Relaxed structures: RuTa on amorphous HfO2

The learned potential PET-MAD made the oxide and the electrode by melting and quenching. DFT then relaxed the atoms toward forces of 0.1 eV/Å.

A periodic stack of oxide and electrode (Hf42O84Ru39Ta38), relaxed in r2SCAN:
203
Lattice="10.5 0 0 0 10.5 0 0 0 26.2402" pbc="T T T"
Hf 4.858 9.756 0.026
Hf 6.287 3.598 0.069
Hf 1.434 1.023 0.159
O 9.898 1.712 0.538
O 8.058 4.776 0.523
Hf 7.969 0.712 0.619
Hf 0.084 8.262 0.635
O 0.193 4.154 1.089
O 8.977 9.406 1.135
O 1.23 9.837 1.285
O 2.487 5.259 1.476
O 7.017 7.114 1.542
O 6.698 2.181 1.576
O 6.532 9.952 1.641
O 9.551 6.808 1.681
O 4.002 9.457 1.825
O 5.812 4.563 1.886
O 1.58 2.083 2.006
O 1.404 7.512 2.099
Hf 0.767 5.577 2.429
Hf 10.155 2.67 2.455
Hf 7.644 5.306 2.513
Hf 8.045 8.444 2.726
O 9.017 1.005 2.818
O 4.115 1.489 2.944
Hf 2.339 9.078 2.987
O 9.357 4.43 3.12
Hf 5.531 3.041 3.193
Hf 5.367 10.323 3.323
Hf 2.431 2.243 3.85
O 1.439 4.227 3.814
O 1.655 0.212 3.969
O 7.796 6.7 3.971
O 9.788 8.805 3.964
O 6.981 4.103 4.25
O 6.907 9.283 4.227
O 4.05 9.199 4.342
Hf 10.069 0.27 4.432
O 6.191 1.463 4.377
O 0.216 2.238 4.443
O 4.013 3.668 4.366
O 1.895 7.95 4.72
O 10.212 5.952 5.331
O 8.399 0.612 5.571
Hf 7.387 2.384 5.729
Hf 0.554 4.003 5.738
Hf 8.245 5.694 5.656
Hf 0.188 7.928 5.831
O 8.954 3.73 5.889
O 2.296 2.615 5.966
Hf 3.568 8.131 6.059
O 4.393 6.315 6.214
O 8.501 7.756 6.244
Hf 3.882 4.306 6.326
Hf 7.346 9.46 6.346
O 0.051 9.942 6.331
O 5.916 3.561 6.61
O 1.984 5.139 6.615
O 5.418 9.057 6.704
O 1.728 7.726 7.211
Ta 2.524 1.662 7.745
Ru 9.566 3.079 7.945
Ru 4.985 2.103 7.968
Ta 10.153 0.517 8.056
Ru 2.359 9.637 8.193
Ru 7.547 1.015 8.306
Ru 8.415 7.268 8.297
Ta 4.851 10.01 8.41
Ta 6.915 3.901 8.51
Ta 2.019 6.073 8.526
Ru 4.43 6.215 8.467
Ta 9.361 5.172 9.291
Ru 0.011 8.449 9.297
Ta 4.095 3.883 9.513
Ta 1.121 3.325 9.578
Ta 6.464 6.927 9.851
Ta 8.147 9.532 9.853
Ru 0.822 0.447 10.315
Ta 6.248 1.682 10.379
Ta 3.342 1.196 10.509
Ta 9.111 2.172 10.545
Ta 2.777 8.806 10.529
Ru 1.018 6.218 10.834
Ru 5.325 9.328 10.834
Ta 7.224 4.432 11.237
Ta 3.705 6.285 11.225
Ru 8.709 6.735 11.194
Ru 2.465 4.061 11.745
Ta 0.098 8.749 11.714
Ru 9.979 4.292 12.005
Ru 7.282 0.108 12.132
Ru 4.925 3.438 12.096
Ta 1.133 2.079 12.304
Ru 6.047 6.448 12.383
Ru 9.8 0.459 12.808
Ru 2.768 10.472 12.847
Ru 7.694 2.621 12.931
Ta 7.724 8.287 12.993
Ru 2.188 7.661 13.147
Ta 5.176 1.066 13.191
Ta 4.6 8.455 13.201
Ru 10.127 6.903 13.407
Ta 1.418 5.139 13.889
Ru 8.164 5.288 13.931
Ru 3.925 5.58 13.87
Ta 3.163 2.762 14.367
Ta 9.909 3.046 14.368
Ta 5.92 3.933 14.394
Ta 0.467 9.219 14.606
Ta 8.094 0.643 14.803
Ru 1.154 1.201 14.98
Ru 6.122 9.542 14.967
Ru 8.7 7.871 15.295
Ta 6.1 6.736 15.45
Ta 3.521 10.388 15.434
Ru 3.654 7.772 15.65
Ru 7.851 3.004 15.811
Ru 1.087 6.95 15.782
Ru 5.06 1.959 15.978
Ta 9.402 5.412 16.218
Ru 1.237 3.867 16.263
Ta 3.651 4.935 16.42
Ta 10.069 1.093 17.038
Ru 8.117 9.824 17.009
Ru 1.644 9.772 17.121
Ta 2.568 2.08 17.395
Ta 6.494 4.39 17.389
Ta 5.633 8.989 17.45
Ru 7.59 6.943 17.495
Ta 10.047 8.26 17.568
Ta 7.058 1.403 17.865
Ru 9.541 3.281 17.877
Ru 4.379 0.307 18.185
Ru 4.744 6.616 18.154
Ta 2.468 7.513 18.167
Ru 0.585 5.835 18.283
Ru 4.783 3.142 18.437
O 7.422 5.362 18.935
O 2.389 1.865 19.513
O 9.084 8.207 19.462
Hf 1.937 10.365 19.704
O 7.427 1.365 19.947
O 9.491 3.319 20.027
Hf 7.574 3.618 20.22
O 10.186 5.989 20.189
O 5.335 6.759 20.226
Hf 7.34 7.1 20.228
O 2.29 8.22 20.17
O 6.502 9.22 20.26
O 3.998 10.25 20.294
O 0.105 9.929 20.409
Hf 8.511 10.071 20.414
O 5.119 2.714 20.482
Hf 0.66 4.285 20.638
Hf 0.256 7.831 20.703
Hf 5.68 0.73 20.933
O 2.785 4.42 20.861
Hf 4.356 8.263 20.989
Hf 3.209 2.509 21.376
O 7.578 5.42 21.388
O 1.144 2.482 21.714
O 8.463 8.373 21.809
O 9.176 0.602 22.135
O 7.528 3.062 22.182
O 2.025 10.343 22.293
O 0.9 5.383 22.433
O 6.836 0.201 22.53
O 4.418 1.26 22.524
O 3.221 7.448 22.584
Hf 2.978 5.314 22.707
O 5.031 5.529 22.722
O 0.525 7.988 22.703
O 5.487 8.537 22.68
Hf 0.416 1.04 22.861
Hf 6.887 4.844 23.195
O 3.225 3.374 23.309
Hf 7.42 8.953 23.528
Hf 7.84 1.667 23.663
O 7.083 6.909 23.69
Hf 2.024 8.938 23.803
O 9.781 2.371 23.9
Hf 10.348 6.476 23.979
O 6.076 3.079 24.149
Hf 4.92 7.116 24.152
O 8.753 5.063 24.267
Hf 4.35 1.98 24.458
O 0.865 10.487 24.65
O 3.29 5.835 24.694
O 8.174 10.426 24.824
O 3.729 8.671 24.931
O 0.684 5.158 25.122
O 9.098 7.716 25.118
O 1.1 7.729 25.185
O 5.99 5.482 25.291
O 1.458 2.78 25.427
O 6.207 8.363 25.417
O 5.831 0.844 25.487
Hf 9.833 3.595 25.542
O 7.937 2.507 25.595
O 3.323 0.649 25.698
Hf 7.57 6.64 25.875
O 4.223 3.325 26.04
Hf 2.502 4.488 25.979

A periodic stack of oxide and electrode (Hf42O84Ru39Ta38), relaxed in r2SCAN:
203
Lattice="10.5 0 0 0 10.5 0 0 0 26.4792" pbc="T T T"
O 9.44 0.4 0.012
O 6.664 1.27 0.078
Hf 2.73 2.18 0.06
O 4.038 3.91 0.158
O 10.236 5.763 0.409
Hf 6.066 3.203 0.627
Hf 5.24 0.037 0.803
O 1.298 8.735 0.759
O 2.441 6.335 1.149
Hf 5.803 7.278 1.117
O 6.864 9.148 1.147
O 8.149 4.094 1.197
O 4.115 8.769 1.181
O 1.756 0.88 1.317
Hf 10.187 3.849 1.402
O 4.45 1.846 1.506
O 1.805 3.446 1.59
Hf 10.426 10.311 1.7
O 7.631 6.593 1.819
O 9.627 8.373 1.928
O 5.404 5.16 1.974
Hf 0.796 7.189 2.028
Hf 3.392 4.822 2.111
O 10.023 2.035 2.297
O 6.57 2.781 2.75
O 8.505 10.452 2.787
O 0.23 5.333 2.921
O 5.419 10.396 2.855
Hf 1.792 1.801 3.203
Hf 7.116 4.962 3.215
O 5.655 7.754 3.183
Hf 7.944 8.455 3.187
Hf 3.899 9.075 3.328
O 2.039 8.023 3.44
O 3.471 3.232 3.527
O 0.668 0.081 3.634
Hf 5.021 1.71 3.715
Hf 8.338 1.686 3.752
O 3.254 0.504 3.906
O 3.362 5.799 3.853
O 8.633 3.772 4.025
O 7.783 6.562 4.338
O 9.523 8.473 4.546
O 0.82 2.745 4.617
Hf 10.417 4.457 4.68
O 5.735 4.941 4.704
O 6.671 1.19 4.844
O 4.126 8.357 5.176
O 7.084 8.792 5.345
O 9.042 0.852 5.442
Hf 3.819 4.305 5.416
Hf 5.81 7.004 5.372
Hf 2.522 7.109 5.397
Hf 0.158 10.023 5.535
O 4.452 2.386 5.607
O 1.78 5.071 5.565
O 1.112 8.327 6.107
O 9.876 5.64 6.162
Hf 8.82 7.402 6.221
Hf 7.323 0.028 6.447
O 4.143 6.079 6.413
O 1.518 0.68 6.639
O 7.109 6.508 6.801
O 5.168 10.447 6.905
Hf 3.522 1.262 7.017
O 9.235 9.328 7.064
Ta 1.035 5.039 7.501
Ru 1.57 7.43 8.056
Ta 4.717 9.033 8.43
Ta 0.937 1.406 8.51
Ru 2.542 3.461 8.643
Ta 3.864 6.18 8.631
Ru 6.244 7 8.576
Ru 5.971 0.851 8.749
Ru 5.21 3.86 8.803
Ru 9.303 6.335 8.889
Ru 10.159 3.519 9
Ru 8.893 0.662 9.112
Ta 9.967 8.773 9.062
Ta 7.474 2.871 9.403
Ru 3.168 0.607 9.587
Ta 7.103 9.106 9.842
Ta 2.432 8.602 10.125
Ta 0.998 6.085 10.295
Ru 0.847 0.158 10.821
Ta 4.809 2.375 10.762
Ta 6.147 5.129 10.918
Ta 1.184 3.329 11.095
Ru 8.859 4.368 11.089
Ru 3.442 4.536 11.099
Ru 5.31 7.582 11.102
Ru 7.003 0.796 11.236
Ta 8.519 6.9 11.174
Ta 4.699 10.014 11.329
Ta 9.411 1.796 11.354
Ru 9.016 9.526 11.491
Ru 0.702 8.1 11.982
Ru 2.774 1.865 12.301
Ru 6.875 3.017 12.418
Ta 3.368 6.689 12.364
Ru 0.228 5.556 12.732
Ru 6.847 9.182 12.825
Ru 2.651 9.701 12.924
Ta 4.777 3.837 13.41
Ta 0.293 10.424 13.379
Ru 5.318 0.825 13.451
Ta 9.072 7.765 13.64
Ta 8.232 4.818 13.679
Ta 6.305 6.831 13.727
Ru 8.325 1.062 13.755
Ta 10.465 2.92 13.829
Ta 2.199 4.489 14.198
Ta 4.459 8.91 14.45
Ta 1.575 7.496 14.49
Ta 2.71 1.405 14.713
Ru 4.046 6.149 15.018
Ta 6.463 2.214 15.25
Ta 7.303 9.643 15.411
Ru 10.479 5.639 15.5
Ru 6.308 4.95 15.672
Ru 9.934 8.765 15.678
Ru 8.832 3.397 15.914
Ru 2.017 9.663 15.899
Ta 10.252 0.915 16.005
Ta 8.219 6.584 16.225
Ru 1.206 3.104 16.346
Ta 4.033 3.459 16.338
Ru 4.669 0.272 16.394
Ru 5.832 7.709 16.528
Ru 2.164 5.675 16.991
Ta 3.413 7.896 17.083
Ru 7.441 1.05 17.295
Ta 2.442 1.113 17.712
Ta 0.414 7.389 17.663
Ta 7.11 3.787 17.83
Ru 8.306 8.673 17.759
Ru 0.324 9.918 17.934
Ta 10.139 4.478 17.961
Ru 4.822 5.242 18.035
Ru 9.788 1.999 18.171
Ru 5.155 2.239 18.239
Ta 5.969 9.69 18.296
Ta 2.892 3.928 18.865
O 8.394 4.558 19.146
O 10.223 6.41 19.336
Hf 7.985 6.506 19.651
O 2.306 0.918 19.753
O 7.219 8.436 19.79
O 5.169 10.086 20.122
Hf 0.774 2.187 20.344
O 1.258 4.197 20.414
O 9.39 1.98 20.687
Hf 5.477 4.18 20.726
O 3.579 3.157 20.765
Hf 3.941 0.966 20.93
O 6.649 5.791 21.097
Hf 0.565 6.14 21.195
Hf 6.617 9.339 21.491
O 2.569 6.2 21.587
O 9.035 6.251 21.602
O 8.529 10.108 21.673
O 7.075 3.355 21.804
O 2.745 9.912 21.823
Hf 8.171 1.633 22.172
O 0.681 7.939 22.234
O 6.236 0.763 22.257
O 1.639 2.142 22.26
Hf 2.521 4.052 22.383
O 4.966 8.554 22.452
Hf 2.934 7.964 22.578
O 4.502 4.345 22.688
Hf 7.897 5.013 22.737
O 0.613 4.91 22.838
O 7.476 8.23 23.032
Hf 9.543 8.919 22.988
O 3.967 1.349 23.069
O 0.051 0.195 23.413
Hf 2.18 0.456 23.525
O 9.076 2.882 23.495
O 6.395 5.759 23.788
O 3.948 6.728 23.806
Hf 5.791 7.672 24.133
O 7.947 0.664 24.284
Hf 5.621 1.1 24.283
O 2.627 9.104 24.37
O 2.528 4.13 24.504
O 9.031 5.467 24.479
Hf 4.658 4.843 24.713
Hf 9.878 1.581 24.846
Hf 0.564 5.058 24.842
O 5.686 2.984 24.853
O 9.36 8.679 24.909
O 1.466 6.745 25.011
O 1.453 1.504 25.116
O 5.865 9.632 25.122
O 4.009 0.83 25.687
O 7.176 7.514 25.834
Hf 7.902 9.633 25.809
O 10.397 3.319 25.95
O 4.611 6.856 26.001
Hf 2.69 7.856 26.034
O 6.417 4.964 26.128
Hf 8.215 5.836 26.302

A periodic stack of oxide and electrode (Hf42O84Ru39Ta38), relaxed in r2SCAN:
203
Lattice="10.5 0 0 0 10.5 0 0 0 26.0262" pbc="T T T"
Hf 1.225 4.045 0.229
O 3.342 4.549 0.18
O 8.059 5.857 0.279
O 4.938 9.487 0.289
O 5.875 4.002 0.395
O 9.828 7.684 0.378
O 7.602 9.095 0.376
O 9.884 0.209 0.639
Hf 1.488 0.373 0.597
Hf 4.832 5.737 0.826
O 3.383 7.294 0.877
Hf 8.202 3.947 1.016
Hf 1.277 7.253 1.017
O 5.814 1.428 1.249
Hf 4.138 2.776 1.193
Hf 8.031 7.486 1.478
O 10.088 3.228 1.783
O 0.904 5.444 1.799
O 2.26 3.276 1.942
O 5.974 7.321 1.893
O 2.643 9.665 2.022
Hf 4.416 8.796 2.198
O 1.083 0.93 2.502
Hf 9.558 1.199 2.644
O 7.861 2.654 2.606
O 4.739 5.125 2.755
O 7.553 5.276 2.765
O 0.872 7.969 2.862
O 7.876 0.108 2.964
O 4.426 2.405 3.127
Hf 6.282 1.446 3.291
O 8.754 7.788 3.269
O 5.224 10.179 3.25
Hf 0.891 3.877 3.397
Hf 1.519 9.738 3.772
Hf 6.133 6.448 3.951
O 4.133 7.863 4.011
O 10.079 10.159 4.029
O 9.973 5.145 4.236
Hf 3.89 4.018 4.325
O 9.828 2.523 4.367
Hf 8.192 4.04 4.39
O 2.274 5.401 4.367
Hf 10.36 7.081 4.513
O 2.177 2.864 4.598
O 6.384 3.063 4.641
Hf 8.225 9.49 4.739
O 6.543 8.292 4.783
O 3.148 10.358 4.851
O 6.559 0.507 5.201
O 4.797 5.658 5.316
O 1.49 8.195 5.284
Hf 5.018 9.595 5.339
O 7.228 5.589 5.419
Hf 3.084 6.849 5.634
O 9.104 7.904 5.748
Hf 2.919 1.519 5.97
O 4.295 3.031 6.038
O 0.993 0.983 6.165
O 8.736 0.116 6.342
O 8.263 3.308 6.373
Hf 9.741 1.778 6.599
Hf 6.189 2.268 6.608
O 4.735 0.669 6.85
O 4.532 8.226 6.765
Ta 5.818 5.761 7.257
Ru 9.147 6.727 7.485
Ru 1.543 7.81 7.559
Ta 0.69 5.473 8.09
Ru 1.644 1.08 8.2
Ru 3.311 5.752 8.153
Ru 8.435 9.693 8.205
Ta 8.33 4.279 8.25
Ta 2.832 3.338 8.671
Ta 4.56 0.982 8.937
Ru 5.682 3.942 8.86
Ta 4.512 8.358 8.869
Ru 7.629 1.844 9.103
Ru 0.022 3.151 9.051
Ta 10.218 8.15 9.217
Ru 6.97 6.812 9.292
Ru 2.388 9.646 9.4
Ta 9.907 0.586 9.621
Ta 6.747 10.033 10.032
Ru 1.96 6.981 10.105
Ru 9.673 5.788 10.307
Ta 4.423 5.912 10.386
Ta 2.091 1.429 10.934
Ru 3.803 3.313 10.99
Ru 8.502 8.601 11.031
Ru 6.237 2.303 11.218
Ru 9.004 3.186 11.21
Ta 1.238 4.299 11.152
Ta 7.237 5.023 11.224
Ru 4.422 10.386 11.207
Ru 0.574 9.493 11.417
Ru 8.613 0.671 11.755
Ta 3.105 8.406 11.958
Ta 5.855 7.705 12.125
Ta 0.505 7.033 12.276
Ru 2.997 5.691 12.577
Ru 8.249 6.923 12.717
Ru 5.295 4.528 12.796
Ta 4.487 1.71 13.103
Ta 6.757 10.312 13.12
Ru 2.224 0.225 13.181
Ta 10.396 1.797 13.247
Ta 9.683 4.623 13.256
Ta 7.334 2.709 13.493
Ru 2.063 3.175 13.491
Ta 9.587 9.307 13.674
Ru 4.501 9.479 14.022
Ta 7.047 5.44 14.396
Ta 4.414 6.924 14.624
Ru 9.993 6.855 14.691
Ta 1.814 8.52 14.803
Ta 4.285 3.821 15.023
Ru 1.961 5.768 14.97
Ta 7.276 8.245 15.25
Ru 8.321 0.421 15.254
Ru 0.52 0.422 15.359
Ta 3.006 1.189 15.499
Ru 8.775 2.984 15.514
Ta 5.948 1.374 15.646
Ta 0.795 3.681 15.754
Ta 4.741 9.367 16.534
Ru 9.768 8.804 16.622
Ru 8.722 5.596 16.747
Ru 5.813 6.61 16.796
Ta 6.568 4.129 16.92
Ru 3.015 7.559 16.964
Ta 0.654 6.473 17.159
Ru 3.535 4.927 17.266
Ta 2.018 9.899 17.377
Ru 7.132 9.911 17.366
Ru 1.394 2.186 17.544
Ta 9.71 0.668 17.739
Ta 4.136 2.579 17.687
Ru 7.575 2.055 17.951
Ta 8.032 7.625 18.177
Ta 9.354 3.755 18.355
Ru 5.682 8.377 18.809
O 0.874 6.589 19.273
O 1.839 10.279 19.303
Hf 0.415 8.646 19.409
Hf 1.962 4.913 19.517
O 4.162 1.993 19.596
O 3.844 5.37 19.614
O 9.762 10.484 19.601
O 8.961 7.904 19.926
O 7.646 1.633 20.05
O 1.542 3.031 20.34
Hf 5.502 6.109 20.322
Hf 7.831 10.091 20.266
O 9.474 4.112 20.352
Hf 2.534 1.222 20.607
O 6.435 4.24 20.559
Hf 5.884 2.191 20.77
O 5.045 8.102 20.838
O 6.034 0.134 21.107
O 0.492 8.466 21.46
O 2.695 9.828 21.54
O 7.384 6.408 21.646
O 2.012 5.188 21.758
Hf 8.068 4.325 21.864
O 4.16 1.467 22.035
Hf 9.191 7.605 22.013
O 8.264 9.303 22.046
Hf 4.617 9.66 22.064
Hf 0.749 3.577 22.179
O 4.779 5.896 22.316
O 1.661 1.729 22.481
O 6.864 2.721 22.531
O 9.698 5.513 22.757
O 9.493 2.85 22.925
Hf 1.435 9.176 23.13
Hf 3.109 5.459 23.409
Hf 6.298 6.814 23.415
O 2.706 7.522 23.519
O 5.418 8.694 23.657
O 4.322 3.674 23.804
O 7.217 4.955 23.834
O 10.392 7.93 23.807
Hf 3.249 1.872 23.862
O 3.234 10.173 23.934
O 1.832 3.82 23.957
O 0.106 0.013 24.051
O 8.101 7.525 24.1
Hf 6.207 3.245 24.345
O 8.078 0.29 24.502
O 5.347 1.371 24.512
Hf 9.541 1.81 24.626
Hf 9.565 6.05 24.752
O 4.89 6.53 24.924
Hf 3.781 8.443 25.037
Hf 9.252 9.238 25.038
O 1.081 5.977 25.328
O 9.708 4.109 25.453
O 0.821 2.068 25.586
O 7.781 2.455 25.632
O 1.745 8.988 25.694
Hf 6.446 0.285 25.797
O 3.172 1.511 26.018

A periodic stack of oxide and electrode (Hf42O84Ru39Ta38), relaxed in r2SCAN:
203
Lattice="10.5 0 0 0 10.5 0 0 0 26.397" pbc="T T T"
Hf 5.77 1.835 0.008
Hf 6.135 7.218 0.091
Hf 8.473 9.6 0.272
O 4.796 0.119 0.586
O 1.959 0.257 0.562
O 10.01 8.181 0.615
O 1.235 5.276 0.791
O 7.381 1.049 0.984
O 2.188 7.852 1.043
O 7.158 5.765 1.195
O 4.561 8.05 1.319
O 6.926 8.802 1.298
O 9.358 4.506 1.447
O 5.317 3.057 1.502
O 0.07 2.138 1.694
O 3.577 5.375 1.674
O 2.557 2.996 1.764
O 9.431 10.187 1.98
Hf 0.736 4.031 2.282
Hf 5.548 9.889 2.435
Hf 2.266 0.969 2.486
Hf 8.547 1.454 2.612
Hf 3.362 7.08 2.772
Hf 10.328 8.494 2.76
Hf 4.135 3.784 2.902
Hf 8.196 5.377 2.947
O 4.104 0.761 2.979
O 8.914 7.167 3.072
O 7.902 3.229 3.341
O 1.417 9.826 3.339
O 1.294 7.05 3.36
O 7.062 0.296 3.517
O 4.811 5.582 3.741
O 4.567 8.611 3.698
O 10.058 4.713 3.825
O 2.109 4.435 4.008
O 1.645 1.774 4.239
O 9.467 1.398 4.548
O 9.65 9.373 4.574
O 4.193 3.172 4.934
O 7.755 5.258 5.011
Hf 1.055 5.961 5.079
Hf 0.714 0.049 5.168
Hf 8.849 3.415 5.236
O 3.126 6.945 5.231
O 6.902 8.547 5.197
Hf 7.937 10.347 5.403
Hf 4.419 5.295 5.698
Hf 4.715 8.649 5.726
Hf 2.086 2.962 5.836
O 9.85 6.877 5.833
O 2.919 9.875 5.909
O 7.467 2.01 6.046
O 5.672 0.071 6.141
O 0.231 4.123 6.098
Hf 7.748 6.988 6.167
O 5.549 6.81 6.519
O 0.895 1.487 6.628
Hf 5.393 2.104 6.654
O 5.757 4.139 6.694
O 2.733 4.735 6.745
O 3.4 2.11 7.212
Ru 2.376 7.079 7.306
Ta 10.431 7.927 7.463
Ta 2.502 9.458 7.742
Ta 9.815 4.57 7.919
Ta 8.287 2.186 8.027
Ru 8.707 9.759 8.002
Ta 6.267 9.979 8.072
Ta 0.302 0.834 8.412
Ta 6.657 4.516 8.387
Ru 8.217 6.592 8.786
Ta 5.262 7.327 8.794
Ta 2.507 5.009 8.945
Ta 3.166 1.94 9.189
Ru 0.421 6.28 9.503
Ru 4.423 9.949 9.613
Ru 0.301 3.204 9.668
Ta 6.277 1.677 9.751
Ru 2.805 7.624 9.883
Ru 10.371 8.914 9.981
Ru 5.075 3.833 10.252
Ta 7.535 8.743 10.396
Ru 8.903 1.034 10.483
Ta 8.354 4.312 10.533
Ta 2.013 10.054 10.619
Ru 6.462 6.285 10.987
Ru 2.512 3.771 11.2
Ta 3.941 5.994 11.356
Ru 9.029 6.942 11.482
Ru 4.038 1.518 11.562
Ru 1.073 1.502 11.663
Ru 0.196 4.786 11.865
Ta 1.339 7.462 12.008
Ta 4.561 8.816 11.989
Ru 6.679 10.427 12.128
Ru 6.883 2.69 12.201
Ta 9.793 9.888 12.262
Ta 9.462 2.651 12.508
Ru 4.787 3.999 12.962
Ru 2.463 10.056 13.296
Ta 7.518 8.166 13.408
Ta 7.459 5.024 13.538
Ru 2.312 5.579 13.481
Ru 5.269 6.696 13.55
Ta 2.264 2.691 13.687
Ru 10.093 6.656 13.731
Ta 4.896 1.385 13.858
Ta 7.93 0.791 14.214
Ru 0.099 1.045 14.256
Ru 0.126 4.099 14.377
Ru 5.2 9.459 14.551
Ta 3.08 7.763 14.784
Ta 0.153 8.817 14.855
Ru 6.545 3.064 15.051
Ta 4.213 4.917 15.281
Ta 2.644 0.229 15.795
Ru 8.494 6.731 15.799
Ru 7.945 9.466 15.894
Ru 3.916 2.518 16.128
Ta 6.059 7.596 16.222
Ta 0.754 2.555 16.349
Ta 8.777 4.296 16.263
Ta 1.064 5.696 16.258
Ta 5.932 0.619 16.463
Ru 8.517 1.813 16.602
Ru 1.63 8.225 16.82
Ru 6.277 5.185 16.946
Ru 10.427 10.425 16.981
Ru 3.706 6.465 17.129
Ta 9.542 8.081 17.582
Ta 3.963 9.046 17.713
Ta 2.962 4.078 18.113
Ru 2.09 1.588 18.163
Ta 6.52 3.131 18.196
Ru 0.384 4.103 18.187
Ru 6.525 9.188 18.283
Ru 4.734 1.471 18.484
Ta 8.374 0.345 18.576
Hf 6.667 6.678 19.295
O 0.092 7.82 19.306
O 3.122 9.087 19.546
Hf 1.069 9.709 19.469
O 1.151 1.239 20.128
O 6.798 3.759 20.14
O 3.251 4.224 20.115
O 9.735 3.47 20.157
O 8.456 6.188 20.279
O 6.888 8.649 20.291
O 9.599 10.168 20.267
O 4.363 0.782 20.424
O 7.91 1.311 20.416
O 4.969 6.975 20.453
Hf 4.879 9.222 20.654
Hf 2.887 2.212 20.778
Hf 9.854 1.71 21.083
Hf 5.988 1.991 21.139
Hf 0.035 7.129 21.19
Hf 3.595 5.795 21.284
Hf 8.341 4.456 21.368
O 1.775 6.325 21.59
O 1.128 8.904 21.556
Hf 8.062 9.627 21.686
O 6.153 0.055 21.978
O 2.503 0.78 22.207
O 4.349 2.56 22.274
O 9.302 8.166 22.428
O 9.855 5.602 22.534
O 3.996 8.907 22.483
O 1.759 3.281 22.61
O 8.941 0.601 22.748
O 9.482 3.054 22.669
O 7.155 5.516 22.701
O 6.92 2.926 22.812
O 4.364 5.232 22.93
O 6.897 8.418 23.012
Hf 2.141 9.58 23.143
Hf 8.183 6.961 23.691
Hf 2.965 1.997 23.837
Hf 0.493 4.337 23.758
Hf 5.525 9.698 23.84
Hf 8.308 1.958 24.123
Hf 5.756 4.506 24.066
O 1.252 0.697 24.307
O 3.735 0.101 24.498
O 6.625 0.696 24.707
O 1.845 5.533 24.784
O 1.898 8.44 24.905
O 4.44 2.975 25.075
O 7.02 5.845 25.062
O 9.667 6.04 25.119
O 9.753 3.271 25.158
O 4.938 8.358 25.216
O 1.851 2.982 25.341
O 7.758 8.168 25.398
O 9.303 0.643 25.545
O 7.147 3.254 25.485
O 4.703 5.533 25.677
Hf 0.584 1.478 26.01
Hf 8.42 4.743 26.149
Hf 0.902 7.012 26.07
Hf 3.072 4.55 26.21
Hf 3.355 9.204 26.302
